Relaxed surfaces of Y4TaN5 (I4/m)

Miller indices refer to the conventional cell with roughly a = 7.6 Å, c = 4.7 Å. A slab's termination, or an adsorbate's site, needn't be the most stable one. Unless it was free, the lattice is the bulk crystal's, which may come from another functional.

A (001) slab (25 N, 5 Ta and 20 Y atoms), relaxed in r2SCAN with the first 10 atoms held:
50
Lattice="7.5188 0 0 0 7.5188 0 0 0 24.8507" pbc="T T F"
Ta 0 0 12.425
N 5.423 0.703 12.425
Y 3.014 1.518 12.425
N 0.703 2.095 12.425
Y 6.001 3.014 12.425
N 3.759 3.759 12.425
Y 1.518 4.505 12.425
N 6.816 5.423 12.425
Y 4.505 6.001 12.425
N 2.095 6.816 12.425
N 5.477 0.685 7.694
Y 2.937 1.487 7.663
N 0.685 2.042 7.694
Y 6.032 2.937 7.663
Y 1.487 4.582 7.663
N 6.834 5.477 7.694
Y 4.582 6.032 7.663
N 2.042 6.834 7.694
N 3.759 3.759 7.882
Ta 0 0 7.995
N 0 0 10.015
N 3.043 1.644 9.971
N 5.875 3.043 9.971
Ta 3.759 3.759 9.975
N 1.644 4.476 9.971
N 4.476 5.875 9.971
Y 5.243 0.756 10.078
Y 0.756 2.276 10.078
Y 6.763 5.243 10.078
Y 2.276 6.763 10.078
N 0 0 14.836
Y 5.243 0.756 14.773
Y 0.756 2.276 14.773
Y 6.763 5.243 14.773
Y 2.276 6.763 14.773
N 3.043 1.644 14.879
N 5.875 3.043 14.879
Ta 3.759 3.759 14.876
N 1.644 4.476 14.879
N 4.476 5.875 14.879
Ta 0 0 16.856
N 3.759 3.759 16.969
N 5.477 0.685 17.157
Y 2.937 1.487 17.188
N 0.685 2.042 17.157
Y 6.032 2.937 17.188
Y 1.487 4.582 17.188
N 6.834 5.477 17.157
Y 4.582 6.032 17.188
N 2.042 6.834 17.157

A (310) slab (25 N, 5 Ta and 20 Y atoms), relaxed in r2SCAN with the first 10 atoms held:
50
Lattice="4.7754 0 0 2.3877 11.8883 0 0 0 25.1459" pbc="T T F"
N 4.775 9.515 12.405
Y 2.388 0.002 12.589
Y 4.775 2.393 12.571
N 2.388 2.545 12.577
Ta 2.388 4.755 12.573
N 4.775 4.755 12.573
N 2.388 6.965 12.569
Y 4.775 7.117 12.575
Y 2.388 9.509 12.557
N 2.388 11.884 12.741
Y 2.388 0.061 7.842
N 4.775 0.28 7.818
N 4.775 4.433 7.82
Y 2.388 4.679 7.842
N 2.388 7.142 7.772
Y 4.775 7.176 7.826
N 2.388 2.372 7.92
Y 2.388 9.515 7.868
N 4.775 9.524 8.009
Ta 4.775 2.369 8.112
N 4.775 2.384 10.09
N 4.775 7.264 10.122
N 2.388 9.511 10.132
N 4.775 11.745 10.146
Y 2.388 2.369 10.247
Y 2.388 7.148 10.202
Ta 4.775 9.525 10.202
N 2.388 4.749 10.264
Y 4.775 4.808 10.25
Y 2.388 11.836 10.27
Y 2.388 2.362 14.944
Y 4.775 4.703 14.895
N 2.388 4.762 14.882
Y 2.388 7.142 14.899
Y 4.775 9.563 14.876
Ta 2.388 11.874 14.944
N 2.388 -0.001 15.014
N 4.775 2.246 15.024
N 2.388 9.654 15
N 4.775 7.127 15.056
Ta 4.775 7.142 17.034
N 2.388 11.875 17.137
N 2.388 7.139 17.226
Y 4.775 2.335 17.32
Y 2.388 4.832 17.304
N 4.775 5.078 17.326
N 4.775 9.231 17.328
Y 2.388 9.45 17.304
Y 4.775 11.884 17.278
N 2.388 2.369 17.373
